Relaxed structures from a DFT study of BHF2 adsorbed on Mo(111)

They can include metastable forms and reference structures, such as a clean host or a free molecule. Learned potentials proposed many of the starting structures, and made any amorphous part.

A slab (BF2HMo84), relaxed in rev-vdW-DF2 with the first 42 atoms held:
88
Lattice="11.7814 0 0 -5.8907 10.203 0 0 0 25" pbc="T T F"
Mo 9.257 0.486 6
Mo 1.683 1.943 6
Mo 5.891 3.401 6
Mo -1.683 4.859 6
Mo 2.525 6.316 6
Mo 6.732 7.774 6
Mo -0.841 9.231 6
Mo 6.732 0.972 6.909
Mo -0.841 2.429 6.909
Mo 3.366 3.887 6.909
Mo 7.574 5.344 6.909
Mo 0 6.802 6.909
Mo 4.208 8.26 6.909
Mo -3.366 9.717 6.909
Mo 0 0 7.818
Mo 4.208 1.458 7.818
Mo 8.415 2.915 7.818
Mo 0.842 4.373 7.818
Mo 5.049 5.83 7.818
Mo -2.525 7.288 7.818
Mo 1.683 8.745 7.818
Mo 9.257 0.486 8.727
Mo 1.683 1.943 8.727
Mo 5.891 3.401 8.727
Mo -1.683 4.859 8.727
Mo 2.525 6.316 8.727
Mo 6.732 7.774 8.727
Mo -0.841 9.231 8.727
Mo 6.732 0.972 9.636
Mo -0.841 2.429 9.636
Mo 3.366 3.887 9.636
Mo 7.574 5.344 9.636
Mo 0 6.802 9.636
Mo 4.208 8.26 9.636
Mo -3.366 9.717 9.636
Mo 0 0 10.545
Mo 4.208 1.458 10.545
Mo 8.415 2.915 10.545
Mo 0.842 4.373 10.545
Mo 5.049 5.83 10.545
Mo -2.525 7.288 10.545
Mo 1.683 8.745 10.545
Mo 9.255 0.486 11.467
Mo 1.68 1.944 11.464
Mo 5.891 3.403 11.475
Mo -1.685 4.86 11.467
Mo 2.527 6.315 11.463
Mo 6.734 7.773 11.47
Mo -0.84 9.232 11.463
Mo 6.736 0.972 12.395
Mo -0.851 2.425 12.397
Mo 3.366 3.887 12.397
Mo 7.573 5.342 12.352
Mo -0.006 6.797 12.395
Mo 4.208 8.245 12.396
Mo -3.37 9.71 12.396
Mo 11.771 0.002 13.294
Mo 4.199 1.455 13.292
Mo 8.4 2.937 13.303
Mo 0.84 4.366 13.292
Mo 5.068 5.823 13.305
Mo -2.531 7.285 13.297
Mo 1.68 8.744 13.286
Mo 9.245 0.49 14.277
Mo 1.671 1.94 14.28
Mo 5.879 3.395 14.262
Mo -1.685 4.841 14.265
Mo 2.523 6.312 14.273
Mo 6.709 7.772 14.269
Mo -0.854 9.228 14.272
Mo 6.724 0.97 15.02
Mo -0.866 2.424 15.033
Mo 3.364 3.884 15.024
Mo -0.014 6.792 15.016
Mo 4.195 8.24 15.029
Mo -3.381 9.704 15.022
Mo 7.581 5.36 15.102
Mo 4.185 1.429 15.742
Mo 0.842 4.372 15.741
Mo 1.664 8.738 15.737
Mo 5.874 10.201 15.741
Mo 8.437 2.795 15.817
Mo 4.914 5.838 15.82
Mo -2.51 7.313 15.768
H 8.027 5.869 16.838
B 7.019 4.73 17.121
F 7.672 3.74 17.869
F 5.963 5.246 17.883

A slab (BF2HMo84), relaxed in rev-vdW-DF2 with the first 42 atoms held:
88
Lattice="11.7814 0 0 -5.8907 10.203 0 0 0 25" pbc="T T F"
Mo 9.257 0.486 6
Mo 1.683 1.943 6
Mo 5.891 3.401 6
Mo -1.683 4.859 6
Mo 2.525 6.316 6
Mo 6.732 7.774 6
Mo -0.841 9.231 6
Mo 6.732 0.972 6.909
Mo -0.841 2.429 6.909
Mo 3.366 3.887 6.909
Mo 7.574 5.344 6.909
Mo 0 6.802 6.909
Mo 4.208 8.26 6.909
Mo -3.366 9.717 6.909
Mo 0 0 7.818
Mo 4.208 1.458 7.818
Mo 8.415 2.915 7.818
Mo 0.842 4.373 7.818
Mo 5.049 5.83 7.818
Mo -2.525 7.288 7.818
Mo 1.683 8.745 7.818
Mo 9.257 0.486 8.727
Mo 1.683 1.943 8.727
Mo 5.891 3.401 8.727
Mo -1.683 4.859 8.727
Mo 2.525 6.316 8.727
Mo 6.732 7.774 8.727
Mo -0.841 9.231 8.727
Mo 6.732 0.972 9.636
Mo -0.841 2.429 9.636
Mo 3.366 3.887 9.636
Mo 7.574 5.344 9.636
Mo 0 6.802 9.636
Mo 4.208 8.26 9.636
Mo -3.366 9.717 9.636
Mo 0 0 10.545
Mo 4.208 1.458 10.545
Mo 8.415 2.915 10.545
Mo 0.842 4.373 10.545
Mo 5.049 5.83 10.545
Mo -2.525 7.288 10.545
Mo 1.683 8.745 10.545
Mo 9.262 0.484 11.46
Mo 1.68 1.944 11.468
Mo 5.889 3.409 11.458
Mo -1.679 4.861 11.471
Mo 2.526 6.312 11.47
Mo 6.732 7.776 11.474
Mo -0.846 9.225 11.458
Mo 6.735 0.966 12.298
Mo -0.847 2.429 12.409
Mo 3.361 3.875 12.406
Mo 7.575 5.338 12.403
Mo 0.004 6.797 12.405
Mo 4.201 8.253 12.41
Mo -3.367 9.72 12.406
Mo 4.212 1.454 13.27
Mo 8.406 2.907 13.274
Mo 0.838 4.37 13.305
Mo 5.039 5.833 13.302
Mo -2.535 7.285 13.299
Mo 1.678 8.748 13.274
Mo -5.891 10.202 13.304
Mo 9.256 0.483 14.249
Mo 5.876 3.405 14.229
Mo -0.856 9.222 14.23
Mo 1.699 1.934 14.297
Mo -1.708 4.833 14.296
Mo 2.511 6.333 14.302
Mo 6.725 7.775 14.302
Mo 6.72 0.966 14.901
Mo -0.882 2.428 15.037
Mo 3.377 3.847 15.04
Mo 7.57 5.304 15.031
Mo 0.003 6.824 15.028
Mo 4.162 8.27 15.042
Mo -3.335 9.744 15.046
Mo 11.779 -0.001 15.744
Mo 0.834 4.365 15.741
Mo 5.036 5.828 15.741
Mo -2.535 7.278 15.739
Mo 4.266 1.439 15.841
Mo 8.354 2.886 15.815
Mo 1.64 8.78 15.816
B 6.473 1.013 17.172
H 5.259 1.244 17.586
F 7.329 2.042 17.748
F 1 9.943 17.748

A slab (BF2HMo84), relaxed in rev-vdW-DF2 with the first 42 atoms held:
88
Lattice="11.7814 0 0 -5.8907 10.203 0 0 0 25" pbc="T T F"
Mo 9.257 0.486 6
Mo 1.683 1.943 6
Mo 5.891 3.401 6
Mo -1.683 4.859 6
Mo 2.525 6.316 6
Mo 6.732 7.774 6
Mo -0.841 9.231 6
Mo 6.732 0.972 6.909
Mo -0.841 2.429 6.909
Mo 3.366 3.887 6.909
Mo 7.574 5.344 6.909
Mo 0 6.802 6.909
Mo 4.208 8.26 6.909
Mo -3.366 9.717 6.909
Mo 0 0 7.818
Mo 4.208 1.458 7.818
Mo 8.415 2.915 7.818
Mo 0.842 4.373 7.818
Mo 5.049 5.83 7.818
Mo -2.525 7.288 7.818
Mo 1.683 8.745 7.818
Mo 9.257 0.486 8.727
Mo 1.683 1.943 8.727
Mo 5.891 3.401 8.727
Mo -1.683 4.859 8.727
Mo 2.525 6.316 8.727
Mo 6.732 7.774 8.727
Mo -0.841 9.231 8.727
Mo 6.732 0.972 9.636
Mo -0.841 2.429 9.636
Mo 3.366 3.887 9.636
Mo 7.574 5.344 9.636
Mo 0 6.802 9.636
Mo 4.208 8.26 9.636
Mo -3.366 9.717 9.636
Mo 0 0 10.545
Mo 4.208 1.458 10.545
Mo 8.415 2.915 10.545
Mo 0.842 4.373 10.545
Mo 5.049 5.83 10.545
Mo -2.525 7.288 10.545
Mo 1.683 8.745 10.545
Mo 9.257 0.486 11.466
Mo 1.684 1.945 11.463
Mo 5.891 3.401 11.463
Mo -1.682 4.858 11.466
Mo 2.526 6.317 11.466
Mo 6.732 7.775 11.464
Mo -0.843 9.233 11.466
Mo 6.733 0.968 12.399
Mo -0.838 2.422 12.408
Mo 3.362 3.88 12.405
Mo 7.572 5.342 12.402
Mo -0.003 6.799 12.401
Mo 4.207 8.254 12.402
Mo -3.371 9.718 12.41
Mo 0 0.005 13.268
Mo 4.203 1.457 13.276
Mo 8.411 2.912 13.287
Mo 0.837 4.37 13.276
Mo 5.044 5.829 13.285
Mo -2.526 7.288 13.287
Mo 1.678 8.746 13.292
Mo 9.274 0.463 14.293
Mo 1.68 1.941 14.336
Mo 5.888 3.383 14.287
Mo -1.677 4.867 14.289
Mo 2.492 6.304 14.291
Mo 6.706 7.782 14.291
Mo -0.841 9.256 14.292
Mo 6.729 0.971 15.022
Mo -0.897 2.436 15.019
Mo 3.385 3.91 15.013
Mo 7.568 5.344 15.013
Mo -0.007 6.802 15.022
Mo 4.194 8.244 15.023
Mo -3.356 9.667 15.02
Mo 8.404 2.91 15.743
Mo 5.038 5.82 15.741
Mo -2.54 7.284 15.743
Mo 1.674 8.741 15.744
Mo 0.001 0.009 15.783
Mo 4.21 1.463 15.767
Mo 0.831 4.375 15.764
B 1.51 1.742 16.794
H 0.725 0.83 17.33
F 2.788 1.476 17.499
F 1.06 2.968 17.496

A slab (BF2HMo84), relaxed in rev-vdW-DF2 with the first 42 atoms held:
88
Lattice="11.7814 0 0 -5.8907 10.203 0 0 0 25" pbc="T T F"
Mo 9.257 0.486 6
Mo 1.683 1.943 6
Mo 5.891 3.401 6
Mo -1.683 4.859 6
Mo 2.525 6.316 6
Mo 6.732 7.774 6
Mo -0.841 9.231 6
Mo 6.732 0.972 6.909
Mo -0.841 2.429 6.909
Mo 3.366 3.887 6.909
Mo 7.574 5.344 6.909
Mo 0 6.802 6.909
Mo 4.208 8.26 6.909
Mo -3.366 9.717 6.909
Mo 0 0 7.818
Mo 4.208 1.458 7.818
Mo 8.415 2.915 7.818
Mo 0.842 4.373 7.818
Mo 5.049 5.83 7.818
Mo -2.525 7.288 7.818
Mo 1.683 8.745 7.818
Mo 9.257 0.486 8.727
Mo 1.683 1.943 8.727
Mo 5.891 3.401 8.727
Mo -1.683 4.859 8.727
Mo 2.525 6.316 8.727
Mo 6.732 7.774 8.727
Mo -0.841 9.231 8.727
Mo 6.732 0.972 9.636
Mo -0.841 2.429 9.636
Mo 3.366 3.887 9.636
Mo 7.574 5.344 9.636
Mo 0 6.802 9.636
Mo 4.208 8.26 9.636
Mo -3.366 9.717 9.636
Mo 0 0 10.545
Mo 4.208 1.458 10.545
Mo 8.415 2.915 10.545
Mo 0.842 4.373 10.545
Mo 5.049 5.83 10.545
Mo -2.525 7.288 10.545
Mo 1.683 8.745 10.545
Mo 9.26 0.489 11.47
Mo 1.683 1.94 11.47
Mo 5.892 3.401 11.475
Mo -1.688 4.855 11.461
Mo 2.531 6.313 11.456
Mo 6.728 7.774 11.47
Mo -0.846 9.237 11.458
Mo -0.003 6.795 12.297
Mo 6.736 0.961 12.405
Mo -0.839 2.426 12.41
Mo 3.361 3.879 12.403
Mo 7.572 5.344 12.41
Mo 4.201 8.261 12.407
Mo -3.373 9.707 12.403
Mo 11.775 0 13.305
Mo 4.201 1.459 13.3
Mo 8.407 2.91 13.303
Mo 0.834 4.377 13.273
Mo 5.049 5.829 13.301
Mo -2.524 7.283 13.276
Mo 1.672 8.735 13.268
Mo -1.695 4.849 14.249
Mo 2.528 6.315 14.23
Mo -0.853 9.234 14.229
Mo 9.232 0.466 14.297
Mo 1.663 1.965 14.3
Mo 5.884 3.392 14.303
Mo 6.746 7.764 14.298
Mo -0.004 6.799 14.901
Mo 6.732 0.918 15.041
Mo -0.833 2.456 15.038
Mo 3.324 3.898 15.034
Mo 7.598 5.367 15.043
Mo 4.164 8.259 15.038
Mo -3.358 9.687 15.029
Mo 4.192 1.453 15.739
Mo 8.406 2.903 15.742
Mo 5.045 5.826 15.74
Mo 5.878 10.2 15.741
Mo 0.835 4.425 15.818
Mo -2.484 7.292 15.818
Mo 1.624 8.691 15.838
B 0.145 6.984 17.17
H 0.952 7.923 17.577
F -1.164 7.263 17.747
F 0.606 5.729 17.752

A slab (BF2HMo84), relaxed in rev-vdW-DF2 with the first 42 atoms held:
88
Lattice="11.7814 0 0 -5.8907 10.203 0 0 0 25" pbc="T T F"
Mo 9.257 0.486 6
Mo 1.683 1.943 6
Mo 5.891 3.401 6
Mo -1.683 4.859 6
Mo 2.525 6.316 6
Mo 6.732 7.774 6
Mo -0.841 9.231 6
Mo 6.732 0.972 6.909
Mo -0.841 2.429 6.909
Mo 3.366 3.887 6.909
Mo 7.574 5.344 6.909
Mo 0 6.802 6.909
Mo 4.208 8.26 6.909
Mo -3.366 9.717 6.909
Mo 0 0 7.818
Mo 4.208 1.458 7.818
Mo 8.415 2.915 7.818
Mo 0.842 4.373 7.818
Mo 5.049 5.83 7.818
Mo -2.525 7.288 7.818
Mo 1.683 8.745 7.818
Mo 9.257 0.486 8.727
Mo 1.683 1.943 8.727
Mo 5.891 3.401 8.727
Mo -1.683 4.859 8.727
Mo 2.525 6.316 8.727
Mo 6.732 7.774 8.727
Mo -0.841 9.231 8.727
Mo 6.732 0.972 9.636
Mo -0.841 2.429 9.636
Mo 3.366 3.887 9.636
Mo 7.574 5.344 9.636
Mo 0 6.802 9.636
Mo 4.208 8.26 9.636
Mo -3.366 9.717 9.636
Mo 0 0 10.545
Mo 4.208 1.458 10.545
Mo 8.415 2.915 10.545
Mo 0.842 4.373 10.545
Mo 5.049 5.83 10.545
Mo -2.525 7.288 10.545
Mo 1.683 8.745 10.545
Mo 9.257 0.484 11.471
Mo 1.684 1.942 11.467
Mo 5.89 3.405 11.466
Mo -1.683 4.856 11.465
Mo 2.524 6.318 11.471
Mo 6.73 7.774 11.474
Mo -0.842 9.232 11.462
Mo 4.202 8.257 12.349
Mo 6.733 0.964 12.395
Mo -0.84 2.417 12.397
Mo 3.372 3.889 12.395
Mo 7.57 5.34 12.396
Mo 0.002 6.798 12.397
Mo -3.372 9.715 12.395
Mo 4.203 1.456 13.286
Mo 8.414 2.919 13.293
Mo 0.837 4.366 13.293
Mo 5.038 5.853 13.302
Mo -2.525 7.284 13.291
Mo 1.68 8.746 13.3
Mo 5.873 10.181 13.304
Mo 9.26 0.492 14.27
Mo 1.673 1.937 14.279
Mo 5.885 3.408 14.274
Mo -1.683 4.855 14.284
Mo 2.525 6.304 14.272
Mo 6.731 7.77 14.257
Mo -0.844 9.227 14.274
Mo 6.734 0.967 15.019
Mo -0.836 2.411 15.033
Mo 3.38 3.892 15.025
Mo 7.565 5.348 15.024
Mo 0.007 6.797 15.022
Mo -3.372 9.71 15.019
Mo 4.177 8.257 15.102
Mo 4.203 1.45 15.735
Mo 8.402 2.92 15.739
Mo 0.839 4.359 15.74
Mo -2.506 7.283 15.742
Mo 0.08 0.084 15.815
Mo 5.094 5.718 15.819
Mo 1.638 8.749 15.772
H 3.507 8.4 16.837
B 5 8.097 17.124
F 5.077 6.924 17.886
F 5.528 9.157 17.872
